Relaxed surfaces of Sb11Nb40Te4Cs2I2 (Imm2)

Miller indices refer to the conventional cell with roughly a = 5.3 Å, b = 92.6 Å, c = 5.3 Å. A slab's termination, or an adsorbate's site, needn't be the most stable one. Unless it was free, the lattice is the bulk crystal's, which may come from another functional.

A (010) slab (2 Cs, 2 I, 40 Nb, 11 Sb and 4 Te atoms), relaxed in r2SCAN+rVV10 with the first 49 atoms held:
59
Lattice="5.2729 0 0 0 5.2736 0 0 0 59.3785" pbc="T T F"
Nb 1.321 0 13.025
Nb 3.909 0 13.036
Sb 0.004 2.637 13.136
Nb 2.63 2.637 14.401
Sb 2.632 0 15.713
Nb 5.267 1.319 15.717
Nb 5.267 3.954 15.717
Nb 2.631 2.637 17.021
Nb 1.316 0 18.347
Nb 3.951 0 18.341
Sb 5.269 2.637 18.351
Nb 2.631 2.637 19.663
Sb 2.636 0 20.977
Nb 0 1.317 20.975
Nb 0 3.957 20.975
Nb 2.636 2.637 22.291
Nb 1.316 0 23.606
Nb 3.956 0 23.606
Sb 0 2.637 23.606
Nb 2.636 2.637 24.921
Sb 2.636 0 26.236
Nb 5.272 1.317 26.236
Nb 5.272 3.956 26.236
Nb 2.636 2.637 27.55
Nb 1.316 0 28.865
Nb 3.956 0 28.865
Sb 0 2.637 28.865
Nb 2.636 2.637 30.18
Sb 2.636 0 31.495
Nb 0 1.317 31.497
Nb 0 3.957 31.497
Nb 2.631 2.637 32.809
Nb 1.316 0 34.125
Nb 3.951 0 34.13
Sb 5.269 2.637 34.12
Nb 2.631 2.637 35.45
Sb 2.632 0 36.758
Nb 5.267 1.319 36.754
Nb 5.267 3.954 36.754
Nb 2.63 2.637 38.07
Sb 0.004 2.637 39.335
Nb 1.321 0 39.446
Nb 3.909 0 39.435
Nb 2.673 2.637 40.755
Nb 5.181 1.292 41.897
Nb 5.181 3.981 41.897
Nb 2.498 0 42.198
Te 1.914 2.637 43.469
Te 4.413 0 44.281
Te 4.406 0 8.182
Te 1.92 2.637 9.011
Nb 2.495 0 10.28
Nb 5.18 1.292 10.571
Nb 5.18 3.982 10.571
Nb 2.672 2.637 11.719
Cs 1.763 0 47.306
I 4.4 2.637 47.404
I 1.761 0 51.123
Cs 4.397 2.637 51.197

A (101) slab (6 Cs, 6 I, 120 Nb, 33 Sb and 12 Te atoms), relaxed in r2SCAN+rVV10 with the first 59 atoms held:
177
Lattice="7.4575 0 0 -3.7287 45.9959 0 0 0 27.0511" pbc="T T F"
Nb 1.962 15.962 11.919
Nb -1.766 30.034 11.919
Sb 1.865 0 12.016
Sb 5.594 2.63 12.016
Sb 1.865 5.259 12.017
Sb 5.596 7.884 12.014
Sb 1.868 10.522 12.013
Sb 5.591 13.099 12.019
Sb 1.862 32.897 12.019
Sb -1.861 35.473 12.013
Sb 1.867 38.112 12.014
Sb -1.864 40.737 12.017
Sb 1.865 43.366 12.016
Nb 6.527 0 12.949
Nb 0.932 2.629 12.949
Nb 0.935 7.895 12.946
Nb 6.53 10.518 12.944
Nb 0.965 13.199 12.917
Nb -0.849 15.661 12.903
Nb 2.88 30.335 12.903
Nb 4.693 32.797 12.917
Nb 2.801 35.478 12.944
Nb -2.794 38.101 12.946
Nb -2.797 43.367 12.949
Nb 6.527 5.261 12.95
Nb 2.798 40.735 12.95
Te 0.608 18.046 13.273
Te 4.337 27.95 13.273
Te 4.24 17.233 13.37
Te 0.511 28.762 13.37
Nb 3.73 1.315 13.881
Nb 3.73 3.945 13.881
Nb 3.733 6.573 13.877
Nb 3.733 9.214 13.877
Nb 3.734 11.835 13.876
Nb 3.703 14.519 13.907
Nb -0.026 31.477 13.907
Nb 0.005 34.161 13.876
Nb 0.004 36.782 13.877
Nb 0.004 39.423 13.877
Nb 0.001 42.051 13.881
Nb 0.001 44.681 13.881
Nb 0.979 15.661 14.73
Nb 4.708 30.335 14.73
Nb 0.933 0 14.812
Nb 6.528 2.63 14.811
Nb 0.932 5.261 14.812
Nb 6.528 7.889 14.812
Nb 0.938 10.518 14.809
Nb -0.933 13.211 14.815
Nb 2.795 32.785 14.815
Nb -2.791 35.478 14.809
Nb 2.799 38.107 14.812
Nb -2.797 40.735 14.812
Nb 2.799 43.366 14.811
Cs -1.25 21.043 15.132
I 2.478 21.164 15.132
I -1.251 24.832 15.132
Cs 2.479 24.953 15.132
Sb 1.853 12.96 8.339
Sb -1.876 33.035 8.339
Sb 5.536 0 8.368
Sb 1.924 2.61 8.367
Sb 5.533 5.221 8.366
Sb 1.928 7.816 8.359
Sb 5.513 10.465 8.36
Sb 1.785 35.531 8.36
Sb -1.8 38.179 8.359
Sb 1.805 40.775 8.366
Sb -1.805 43.386 8.367
Nb 6.087 15.521 8.486
Nb 2.358 30.475 8.486
Te 4.483 17.698 8.887
Te 0.754 28.298 8.887
Nb 2.878 15.425 9.128
Nb -0.851 30.571 9.128
Nb 2.667 0 9.202
Nb 4.794 2.611 9.2
Nb 2.667 5.221 9.204
Nb 4.801 7.842 9.189
Nb 2.663 10.405 9.199
Nb 4.801 13.17 9.182
Nb 1.072 32.826 9.182
Nb -1.065 35.591 9.199
Nb 1.072 38.154 9.189
Nb -1.062 40.775 9.204
Nb 1.065 43.384 9.2
Te 0.734 17.116 9.501
Te 4.462 28.88 9.501
Nb -0.001 1.311 10.207
Nb 0.006 3.939 10.211
Nb -0.012 6.552 10.204
Nb 0.008 9.183 10.205
Nb -0.026 11.756 10.203
Nb 3.702 34.24 10.203
Nb 3.736 36.813 10.205
Nb 3.717 39.444 10.204
Nb 3.734 42.057 10.211
Nb 3.728 44.685 10.207
Nb 0.058 14.468 10.402
Nb 3.786 31.527 10.402
Nb 4.707 15.657 10.922
Nb 0.978 30.338 10.922
Nb 4.589 0 11.097
Nb 2.869 2.63 11.097
Nb 4.589 5.259 11.096
Nb 2.869 7.888 11.095
Nb 4.587 10.474 11.096
Nb 2.869 13.159 11.09
Nb -0.859 32.837 11.09
Nb 0.859 35.522 11.096
Nb -0.86 38.108 11.095
Nb 0.86 40.737 11.096
Nb -0.86 43.366 11.097
I -1.246 21.081 11.236
I 2.483 24.914 11.236
Cs 2.499 21.061 11.328
Cs -1.23 24.935 11.328
Sb 5.595 10.45 15.641
Sb 1.866 35.546 15.641
Sb 5.576 0 15.681
Sb 1.884 2.629 15.679
Sb 5.579 5.251 15.676
Sb 1.881 7.868 15.669
Sb 1.841 13.047 15.651
Sb -1.888 32.949 15.651
Sb -1.847 38.128 15.669
Sb 1.85 40.745 15.676
Sb -1.845 43.367 15.679
Nb 5.548 15.754 15.935
Nb 1.819 30.242 15.935
Nb 4.581 12.945 16.665
Nb 0.853 33.051 16.665
Nb 2.849 0 16.872
Nb 4.608 2.627 16.872
Nb 2.858 5.252 16.873
Nb 4.607 7.86 16.866
Nb 2.857 10.429 16.86
Nb -0.872 35.567 16.86
Nb 0.878 38.136 16.866
Nb -0.871 40.744 16.873
Nb 0.879 43.368 16.872
Nb 2.823 15.348 16.978
Nb -0.905 30.648 16.978
Te 0.535 17.158 17.1
Te 4.264 28.838 17.1
Nb -0.077 14.448 17.438
Nb 3.651 31.548 17.438
Nb -0.004 1.321 17.472
Nb 0.018 3.956 17.474
Nb -0.021 6.588 17.476
Nb 0.036 9.225 17.478
Nb -0.101 11.818 17.471
Nb 3.628 34.177 17.471
Nb 3.765 36.771 17.478
Nb 3.708 39.407 17.476
Nb 3.747 42.04 17.474
Nb 3.725 44.675 17.472
Te 4.396 17.263 18.167
Te 0.667 28.732 18.167
Nb 4.863 0 18.39
Nb 2.587 2.565 18.39
Nb 4.896 5.14 18.388
Nb 2.566 7.738 18.379
Nb 4.93 10.344 18.372
Nb 2.524 12.876 18.381
Nb -1.204 33.12 18.381
Nb 1.201 35.652 18.372
Nb -1.162 38.258 18.379
Nb 1.167 40.856 18.388
Nb -1.142 43.431 18.39
Nb 4.961 14.562 18.624
Nb 1.233 31.434 18.624
I -1.179 21.15 18.944
Cs 2.544 21.052 18.864
I 2.55 24.846 18.944
Cs -1.185 24.944 18.864

A (101) slab (6 Cs, 6 I, 120 Nb, 33 Sb and 12 Te atoms), relaxed in r2SCAN+rVV10 with the first 76 atoms held:
177
Lattice="7.4575 0 0 -3.7287 45.9959 0 0 0 27.2495" pbc="T T F"
Nb 4.707 15.661 11.517
Nb 0.979 30.335 11.517
Nb 4.661 0 11.599
Nb 2.798 2.63 11.598
Nb 4.66 5.261 11.599
Nb 2.798 7.889 11.599
Nb 4.666 10.518 11.596
Nb 2.795 13.211 11.602
Nb -0.934 32.785 11.602
Nb 0.937 35.478 11.596
Nb -0.931 38.107 11.599
Nb 0.931 40.735 11.599
Nb -0.93 43.366 11.598
Cs 2.478 21.043 11.919
I -1.251 21.164 11.919
I 2.478 24.832 11.919
Cs -1.251 24.953 11.919
Nb 1.962 15.962 12.434
Nb -1.766 30.034 12.434
Sb 1.865 0 12.532
Sb 5.594 2.63 12.532
Sb 1.865 5.259 12.532
Sb 5.596 7.884 12.53
Sb 1.868 10.522 12.529
Sb 5.591 13.099 12.535
Sb 1.862 32.897 12.535
Sb -1.861 35.473 12.529
Sb 1.867 38.112 12.53
Sb -1.864 40.737 12.532
Sb 1.865 43.366 12.532
Nb 0.965 13.199 13.432
Nb -0.849 15.661 13.418
Nb 2.88 30.335 13.418
Nb 4.693 32.797 13.432
Nb 6.527 0 13.465
Nb 0.932 2.629 13.465
Nb 6.527 5.261 13.466
Nb 0.935 7.895 13.462
Nb 6.53 10.518 13.459
Nb 2.801 35.478 13.459
Nb -2.794 38.101 13.462
Nb 2.798 40.735 13.466
Nb -2.797 43.367 13.465
Te 0.608 18.046 13.789
Te 4.337 27.95 13.789
Te 4.24 17.233 13.886
Te 0.511 28.762 13.886
Nb 3.73 1.315 14.396
Nb 3.73 3.945 14.396
Nb 3.733 6.573 14.393
Nb 3.733 9.214 14.393
Nb 3.734 11.835 14.392
Nb 3.703 14.519 14.423
Nb -0.026 31.477 14.423
Nb 0.005 34.161 14.392
Nb 0.004 36.782 14.393
Nb 0.004 39.423 14.393
Nb 0.001 42.051 14.396
Nb 0.001 44.681 14.396
Nb 0.979 15.661 15.246
Nb 4.708 30.335 15.246
Nb 0.933 0 15.328
Nb 6.528 2.63 15.327
Nb 0.932 5.261 15.328
Nb 6.528 7.889 15.327
Nb 0.938 10.518 15.325
Nb -0.933 13.211 15.331
Nb 2.795 32.785 15.331
Nb -2.791 35.478 15.325
Nb 2.799 38.107 15.327
Nb -2.797 40.735 15.328
Nb 2.799 43.366 15.327
Cs -1.25 21.043 15.647
I 2.478 21.164 15.648
I -1.251 24.832 15.648
Cs 2.479 24.953 15.647
I 2.359 20.994 8.087
I -1.37 25.002 8.087
Cs -1.356 21.2 8.186
Cs 2.372 24.796 8.186
Sb 1.862 12.97 8.832
Sb -1.867 33.026 8.832
Sb 5.539 0 8.86
Sb 1.922 2.614 8.859
Sb 5.537 5.232 8.86
Sb 1.925 7.826 8.852
Sb 5.521 10.484 8.852
Sb 1.792 35.512 8.852
Sb -1.804 38.17 8.852
Sb 1.808 40.764 8.86
Sb -1.807 43.382 8.859
Nb 6.12 15.501 8.967
Nb 2.391 30.495 8.967
Te 4.525 17.674 9.453
Te 0.796 28.322 9.453
Nb 2.906 15.427 9.649
Nb -0.823 30.569 9.649
Nb 2.678 0 9.717
Nb 4.784 2.616 9.715
Nb 2.679 5.228 9.72
Nb 4.79 7.857 9.704
Nb 2.68 10.413 9.716
Nb 4.807 13.205 9.706
Nb 1.079 32.791 9.706
Nb -1.049 35.583 9.716
Nb 1.062 38.139 9.704
Nb -1.05 40.768 9.72
Nb 1.055 43.38 9.715
Te 0.763 17.125 9.984
Te 4.492 28.871 9.984
Nb 0 1.313 10.715
Nb 0.004 3.941 10.717
Nb -0.008 6.558 10.715
Nb 0.007 9.194 10.712
Nb -0.02 11.772 10.718
Nb 3.708 34.224 10.718
Nb 3.736 36.801 10.712
Nb 3.721 39.438 10.715
Nb 3.733 42.055 10.717
Nb 3.729 44.683 10.715
Nb 0.021 14.5 10.909
Nb 3.749 31.495 10.909
Sb 5.576 0 16.196
Sb 1.884 2.629 16.194
Sb 5.578 5.251 16.192
Sb 1.882 7.867 16.183
Sb 5.595 10.448 16.156
Sb 1.843 13.046 16.168
Sb -1.886 32.95 16.168
Sb 1.866 35.548 16.156
Sb -1.847 38.129 16.183
Sb 1.849 40.745 16.192
Sb -1.844 43.367 16.194
Nb 5.55 15.745 16.451
Nb 1.821 30.251 16.451
Nb 4.581 12.939 17.183
Nb 0.852 33.057 17.183
Nb 2.85 0 17.384
Nb 4.607 2.627 17.385
Nb 2.859 5.251 17.386
Nb 4.606 7.858 17.379
Nb 2.857 10.426 17.373
Nb -0.871 35.57 17.373
Nb 0.878 38.138 17.379
Nb -0.87 40.745 17.386
Nb 0.878 43.368 17.385
Nb 2.827 15.347 17.494
Nb -0.902 30.649 17.494
Te 0.538 17.149 17.615
Te 4.267 28.847 17.615
Nb -0.004 1.321 17.987
Nb 0.018 3.956 17.988
Nb -0.02 6.588 17.991
Nb 0.037 9.224 17.993
Nb -0.098 11.813 17.984
Nb -0.079 14.442 17.953
Nb 3.649 31.554 17.953
Nb 3.63 34.183 17.984
Nb 3.766 36.772 17.993
Nb 3.709 39.408 17.991
Nb 3.747 42.04 17.988
Nb 3.725 44.675 17.987
Te 4.39 17.261 18.678
Te 0.661 28.735 18.678
Nb 4.862 0 18.906
Nb 2.588 2.564 18.905
Nb 4.896 5.137 18.903
Nb 2.568 7.735 18.894
Nb 4.929 10.342 18.887
Nb 2.524 12.871 18.897
Nb -1.204 33.124 18.897
Nb 1.2 35.654 18.887
Nb -1.161 38.261 18.894
Nb 1.167 40.859 18.903
Nb -1.141 43.432 18.905
Nb 4.956 14.559 19.14
Nb 1.227 31.437 19.14

A (121) slab (6 Cs, 6 I, 120 Nb, 33 Sb and 12 Te atoms), relaxed in r2SCAN+rVV10 with the first 66 atoms held:
177
Lattice="7.4575 0 0 -0.0006 46.1468 0 0 0 27.5957" pbc="T T F"
Te 0.511 28.408 11.789
Sb 5.594 45.695 11.832
Nb 2.801 35.136 11.907
Sb 1.865 2.169 12.045
Nb 6.524 12.791 11.973
Nb 0.979 15.24 12.086
Nb 4.664 37.751 12.121
Sb 5.594 4.79 12.257
Nb 2.798 40.376 12.338
Sb 1.868 7.407 12.467
Nb 7.432 31.071 12.544
Nb 4.661 42.999 12.55
Sb 5.597 10.036 12.679
Nb 0.005 33.749 12.73
Nb 2.798 45.619 12.762
Sb 1.863 12.604 12.893
Cs 6.207 20.572 12.921
I 2.478 20.693 12.931
Nb 0.004 36.36 12.943
Nb 4.661 2.093 12.975
Nb 5.692 15.466 13.025
Nb 2.798 4.716 13.188
I 6.207 24.348 13.228
Cs 2.479 24.469 13.237
Nb 0.004 38.993 13.156
Nb 4.708 29.866 13.271
Nb 4.664 7.342 13.397
Nb 0.001 41.612 13.372
Nb 2.801 9.957 13.606
Nb 2.795 32.301 13.554
Nb 0.001 44.234 13.584
Nb 0.002 0.708 13.796
Nb 4.694 12.631 13.796
Nb 4.667 34.985 13.766
Nb 0.001 3.329 14.009
Nb 2.881 15.086 13.981
Nb 2.799 37.606 13.981
Nb 0.005 5.949 14.218
Nb 1.963 29.491 14.162
Nb 4.66 40.225 14.194
Nb 0.005 8.582 14.432
Nb 2.799 42.848 14.406
Te 4.338 17.433 14.543
Sb 5.591 32.337 14.493
Nb 0.006 11.194 14.642
Te 0.512 16.616 14.574
Nb 4.661 45.469 14.619
Sb 1.869 34.906 14.695
Nb 2.8 1.944 14.831
Nb 7.432 13.867 14.89
Sb 5.596 37.535 14.909
Nb 4.661 4.566 15.044
Sb 1.865 40.152 15.124
Nb 6.609 29.712 15.166
Nb 2.799 7.185 15.256
Te 0.609 27.305 15.343
Sb 5.594 42.772 15.336
Nb 0.965 32.165 15.38
Nb 4.667 9.806 15.466
Te 4.24 28.107 15.506
Sb 1.866 45.394 15.549
Nb 6.53 34.835 15.623
Nb 2.796 12.489 15.689
Sb 5.595 1.868 15.761
Nb 4.708 14.939 15.802
Nb 0.936 37.45 15.838
Sb 5.642 2.31 8.364
Nb 6.259 35.539 8.404
Sb 1.782 4.953 8.633
Nb 1.206 38.121 8.586
Nb 3.178 13.084 8.73
Te 3.772 15.937 8.723
Sb 5.653 7.503 8.803
Nb 6.28 40.759 8.788
Sb 5.888 12.387 8.868
Sb 1.929 10.294 8.96
I 5.949 20.862 9.03
Nb 1.119 43.36 8.979
Nb 4.085 31.453 9.127
Nb 6.311 45.776 9.116
Cs 2.231 20.883 9.23
Nb 3.898 34.028 9.159
Nb 1.041 2.22 9.292
I 2.187 24.721 9.352
Nb 3.734 36.644 9.387
Nb 6.384 4.858 9.454
Nb 1.184 15.478 9.481
Cs 5.942 24.575 9.498
Nb 1.109 7.571 9.646
Nb 3.744 39.266 9.588
Nb 0.844 30.354 9.657
Nb 6.565 32.772 9.764
Nb 3.7 41.868 9.794
Nb 6.463 9.946 9.91
Nb 0.844 35.465 9.934
Nb 3.714 44.474 9.977
Nb 3.741 0.957 10.148
Nb 1.025 12.846 10.143
Nb 5.967 14.855 10.126
Nb 6.583 37.942 10.108
Nb 3.747 3.573 10.33
Nb 0.871 40.501 10.288
Nb 5.77 29.93 10.499
Nb 6.579 43.108 10.505
Nb 3.705 6.197 10.552
Sb 1.851 32.711 10.749
Nb 0.874 45.77 10.733
Nb 3.763 8.831 10.76
Nb 3.817 11.551 10.92
Te 7.014 17.362 10.855
Nb 6.597 2.258 11.109
Sb 5.615 35.241 11.092
Nb 3.56 14.37 11.211
Nb 0.861 4.841 11.348
Te 4.297 27.7 11.33
Sb 1.859 37.849 11.288
Nb 2.837 30.074 11.384
Sb 5.607 40.445 11.486
Nb 6.614 7.455 11.551
Nb 0.916 10.081 11.731
Nb 4.706 32.53 11.707
Sb 1.837 43.063 11.682
Sb 1.839 4.486 15.91
Nb 6.607 40.089 16.036
Sb 5.613 7.11 16.113
Nb 3.592 30.761 16.215
Nb 0.857 42.708 16.247
Sb 1.853 9.712 16.297
Nb 3.786 33.498 16.391
Sb 5.61 12.267 16.471
Nb 6.592 45.298 16.48
Nb 3.74 36.105 16.614
I 6.171 20.317 16.738
Cs 2.424 20.139 16.76
Nb 3.749 38.737 16.826
Nb 0.874 1.773 16.856
Nb 1.725 14.996 16.89
I 2.451 23.958 16.997
Nb 0.921 29.632 17.048
Nb 3.718 41.345 17.042
Nb 6.583 4.433 17.087
Cs 6.161 24.099 17.068
Nb 6.499 32.003 17.25
Nb 0.874 7.031 17.279
Nb 3.742 43.973 17.261
Nb 3.749 0.446 17.442
Nb 6.599 9.626 17.483
Nb 1.038 34.864 17.464
Nb 3.718 3.082 17.623
Nb 0.872 12.159 17.573
Nb 6.425 37.35 17.72
Nb 3.698 5.675 17.794
Nb 6.552 14.473 17.945
Nb 1.082 40.012 17.934
Nb 3.749 8.297 18.009
Nb 5.179 29.18 17.956
Sb 1.92 32.311 18.145
Nb 6.371 42.631 18.147
Nb 3.7 10.876 18.182
Nb 1.037 45.329 18.3
Nb 3.808 13.385 18.377
Te 4.097 16.115 18.372
Sb 5.642 34.65 18.383
Nb 6.312 1.75 18.477
Nb 1.121 4.167 18.614
Te 0.424 16.753 18.583
Sb 1.837 37.343 18.58
Sb 5.673 39.924 18.749
Nb 6.29 6.722 18.806
Nb 1.236 9.214 19.001
Nb 2.866 29.821 19.043
Nb 4.628 31.708 18.98
Sb 1.78 42.601 18.962
Nb 6.239 11.851 19.179
Sb 5.642 45.205 19.216
Te 3.848 27.323 19.443
Te 7.094 30.262 19.634

A (011) slab (4 Cs, 4 I, 80 Nb, 22 Sb and 8 Te atoms), relaxed in r2SCAN+rVV10 with the first 55 atoms held:
118
Lattice="5.2736 0 0 -2.6368 46.0714 0 0 0 28.1933" pbc="T T F"
Nb 2.637 31.272 11.919
Nb 2.637 33.955 12.029
Sb 0 35.265 12.106
Nb 2.637 12.963 12.156
Nb 2.637 36.571 12.181
Nb 2.637 39.208 12.332
Sb 0 40.519 12.412
Nb 2.637 41.831 12.487
Nb 2.637 44.457 12.637
Sb 0 45.77 12.712
Nb 0 1.011 12.788
Nb 0 3.637 12.938
Sb 2.637 4.949 13.014
Te 0 16.945 12.978
Nb 0 6.261 13.084
Cs 2.637 20.756 13.051
Nb 0 8.898 13.235
Nb 0 32.519 13.228
Sb 2.637 10.204 13.31
I 2.637 24.539 13.268
Nb 0 11.514 13.384
Nb 2.637 15.642 13.488
Te 0 27.652 13.454
Nb 0 14.191 13.581
Nb 0 37.813 13.574
Nb 0 43.069 13.879
Nb 2.637 2.248 14.18
Nb -1.292 29.988 14.357
Nb 1.292 29.988 14.357
Nb 2.637 7.505 14.477
Sb 2.637 32.541 14.599
Nb 2.637 12.803 14.739
Nb -1.319 35.118 14.737
Nb 1.319 35.118 14.737
Sb 2.637 37.748 14.89
Nb -1.317 40.366 15.044
Nb 1.317 40.366 15.044
Sb 2.637 42.993 15.194
Nb -1.317 45.619 15.344
Nb 1.317 45.619 15.344
Sb 0 2.173 15.495
Te 2.637 17.613 15.52
Nb 1.32 4.8 15.646
Nb 3.954 4.8 15.646
I 0 20.727 15.691
Sb 0 7.419 15.793
Nb 1.318 10.049 15.941
Nb 3.956 10.049 15.941
Cs 0 24.509 15.907
Nb 0 32.354 15.908
Sb 0 12.625 16.098
Nb 1.345 15.188 16.15
Nb 3.929 15.188 16.15
Nb 0 37.667 16.207
Te 2.637 28.304 16.27
Te 0 29.559 6.957
Nb 0 38.249 8.452
Nb 0 43.377 8.757
Te 2.637 16.676 9.008
Nb 2.637 2.558 9.06
Nb -1.292 30.509 9.149
Nb 1.292 30.509 9.149
Sb 2.637 33.03 9.234
Nb 2.637 7.723 9.361
Sb 2.637 38.158 9.53
Nb -1.265 35.574 9.597
Nb 1.265 35.574 9.597
Nb -1.26 40.717 9.844
Nb 1.26 40.717 9.844
Sb 2.637 43.328 9.85
Nb -1.259 45.924 10.143
Nb 1.259 45.924 10.143
Sb 0 2.47 10.151
Nb 1.378 5.067 10.442
Nb 3.896 5.067 10.442
Sb 0 7.659 10.429
I 0 20.909 10.489
Nb 0 32.805 10.464
Cs 0 24.529 10.644
Nb 1.361 10.233 10.806
Nb 3.913 10.233 10.806
Sb 0 12.839 10.765
Te 2.637 28.667 10.823
Nb 0 37.998 10.933
Nb 1.331 15.376 10.994
Nb 3.943 15.376 10.994
Nb 0 43.237 11.229
Nb 2.637 2.391 11.529
Nb 0 29.856 11.621
Nb 2.637 7.633 11.842
Nb 0 42.901 16.66
Nb 2.637 2.073 16.957
Nb 0 29.737 17.004
Nb 2.637 31.038 17.031
Nb 2.637 7.305 17.248
Nb 2.637 33.587 17.207
Nb 2.637 36.242 17.218
Nb 2.637 12.552 17.399
Nb 2.637 38.904 17.407
Sb 0 34.95 17.527
Nb 2.637 41.519 17.554
Nb 2.637 44.152 17.716
Sb 0 40.181 17.778
Nb 0 0.719 17.863
Nb 0 3.336 18.018
Sb 0 45.45 18.075
Nb 0 5.964 18.171
Nb 0 8.6 18.304
Cs 2.637 20.65 18.257
Nb 0 31.9 18.346
Sb 2.637 4.62 18.38
Te 0 16.515 18.492
I 2.637 24.249 18.504
Nb 0 11.219 18.555
Sb 2.637 9.839 18.746
Nb 0 13.737 18.708
Nb 2.637 15.02 18.817
Nb 2.637 12.696 19.878

A (121) slab (6 Cs, 6 I, 120 Nb, 33 Sb and 12 Te atoms), relaxed in r2SCAN+rVV10 with the first 64 atoms held:
177
Lattice="7.4575 0 0 -0.0006 46.1468 0 0 0 27.3936" pbc="T T F"
Sb 1.865 2.169 11.694
Nb 0.979 15.24 11.735
Nb 4.664 37.751 11.77
Sb 5.594 4.79 11.907
Nb 2.798 40.376 11.987
Sb 1.868 7.407 12.116
Nb 7.432 31.071 12.193
Nb 4.661 42.999 12.199
Sb 5.597 10.036 12.329
Nb 0.005 33.749 12.379
Nb 2.798 45.619 12.411
Sb 1.863 12.604 12.543
Nb 4.661 2.093 12.624
Cs 6.207 20.572 12.57
I 2.478 20.693 12.581
Nb 0.004 36.36 12.592
Nb 5.692 15.466 12.674
Nb 2.798 4.716 12.837
Nb 0.004 38.993 12.805
I 6.207 24.348 12.877
Cs 2.479 24.469 12.886
Nb 4.708 29.866 12.921
Nb 4.664 7.342 13.046
Nb 0.001 41.612 13.021
Nb 2.795 32.301 13.204
Nb 0.001 44.234 13.233
Nb 2.801 9.957 13.256
Nb 0.002 0.708 13.446
Nb 4.694 12.631 13.445
Nb 4.667 34.985 13.415
Nb 2.881 15.086 13.63
Nb 2.799 37.606 13.63
Nb 0.001 3.329 13.658
Nb 1.963 29.491 13.811
Nb 4.66 40.225 13.843
Nb 0.005 5.949 13.867
Nb 0.005 8.582 14.081
Sb 5.591 32.337 14.142
Nb 2.799 42.848 14.055
Te 0.512 16.616 14.223
Te 4.338 17.433 14.192
Nb 0.006 11.194 14.291
Sb 1.869 34.906 14.345
Nb 4.661 45.469 14.268
Nb 2.8 1.944 14.48
Nb 7.432 13.867 14.539
Sb 5.596 37.535 14.559
Nb 4.661 4.566 14.693
Nb 6.609 29.712 14.816
Sb 1.865 40.152 14.773
Nb 2.799 7.185 14.905
Te 0.609 27.305 14.993
Nb 0.965 32.165 15.029
Sb 5.594 42.772 14.986
Nb 4.667 9.806 15.115
Te 4.24 28.107 15.155
Sb 1.866 45.394 15.198
Nb 2.796 12.489 15.338
Nb 6.53 34.835 15.272
Sb 5.595 1.868 15.41
Nb 4.708 14.939 15.452
Nb 0.936 37.45 15.487
Sb 1.866 4.489 15.623
Nb 6.527 40.074 15.704
Sb 1.817 4.942 8.229
Sb 5.685 7.523 8.476
Nb 6.209 40.679 8.473
Sb 1.78 10.224 8.692
Nb 1.18 43.375 8.668
I 5.986 20.796 8.752
Nb 3.953 31.468 8.777
Nb 6.33 45.989 8.843
Sb 5.596 12.721 8.861
Cs 2.271 21.008 8.864
Nb 3.807 33.984 8.884
Nb 1.149 2.264 8.976
I 2.184 24.805 8.987
Nb 3.783 36.63 9.128
Nb 6.421 4.82 9.152
Nb 2.391 15.263 9.191
Cs 5.94 24.565 9.16
Nb 0.82 30.432 9.225
Nb 1.099 7.513 9.296
Nb 3.783 39.372 9.263
Nb 6.379 10.081 9.512
Nb 6.58 32.543 9.458
Nb 3.715 41.899 9.462
Nb 1.115 12.904 9.725
Nb 1.103 35.355 9.67
Nb 3.744 44.512 9.668
Nb 3.742 0.956 9.843
Te 0.789 17.391 9.822
Nb 6.509 38.131 9.837
Nb 6.652 15.107 9.855
Nb 3.72 3.583 10.012
Nb 0.829 40.675 10.049
Nb 5.73 29.917 10.13
Nb 3.707 6.194 10.188
Nb 6.57 43.139 10.169
Te 4.513 16.789 10.312
Nb 3.753 8.828 10.409
Nb 0.876 45.723 10.368
Sb 1.836 32.7 10.463
Nb 6.588 2.242 10.598
Nb 3.7 11.401 10.626
Sb 5.754 35.249 10.586
Sb 1.805 37.89 10.814
Nb 0.869 4.88 10.97
Te 4.276 27.694 11.037
Nb 2.833 30.086 11.022
Nb 3.766 14.11 11.05
Nb 6.605 7.477 11.199
Te 0.516 28.434 11.246
Sb 5.595 40.48 11.187
Nb 0.864 10.055 11.414
Nb 4.728 32.545 11.354
Sb 1.854 43.086 11.366
Nb 2.846 35.183 11.535
Sb 5.619 45.689 11.549
Nb 6.602 12.739 11.621
Sb 5.616 7.091 15.751
Nb 3.615 30.76 15.865
Nb 0.855 42.716 15.9
Sb 1.879 9.659 15.965
Nb 3.8 33.485 16.066
Nb 6.603 45.335 16.109
Sb 5.543 12.296 16.195
Nb 0.866 1.776 16.345
Nb 3.738 36.082 16.308
Cs 2.556 20.265 16.38
I 6.297 20.365 16.394
Nb 1.742 14.863 16.517
Nb 3.725 38.714 16.535
Nb 6.578 4.399 16.724
I 2.522 24.033 16.658
Cs 6.228 24.153 16.721
Nb 0.919 29.627 16.697
Nb 3.709 41.346 16.696
Nb 6.492 32.018 16.894
Nb 3.743 43.959 16.91
Nb 0.869 7.005 16.954
Nb 0.823 12.047 17.039
Nb 3.721 0.445 17.119
Nb 6.568 9.568 17.079
Nb 1.017 34.786 17.064
Nb 3.719 3.069 17.304
Nb 6.46 37.344 17.276
Nb 3.738 5.717 17.471
Nb 1.031 39.992 17.545
Nb 5.131 29.203 17.629
Nb 3.8 8.321 17.677
Sb 1.915 32.249 17.789
Nb 6.383 42.597 17.794
Nb 3.616 10.947 17.909
Nb 6.826 14.28 17.854
Te 4.824 16.205 18.009
Nb 1.084 45.238 18.001
Nb 3.629 13.606 18.058
Sb 5.746 34.642 18.128
Nb 6.425 1.754 18.161
Nb 1.154 4.353 18.337
Sb 1.75 37.309 18.316
Nb 6.314 6.814 18.462
Sb 5.618 39.912 18.507
Sb 1.795 42.536 18.624
Nb 1.149 9.511 18.728
Nb 2.849 29.798 18.727
Nb 4.605 31.796 18.657
Nb 3.033 34.741 18.77
Sb 5.676 45.181 18.821
Nb 6.325 11.715 18.923
Nb 4.486 37.17 18.909
Sb 1.822 1.661 19.078
Te 3.848 27.305 19.095
Te 7.065 30.276 19.302
Nb 1.436 12.315 19.538
Te 1.521 15.158 19.451
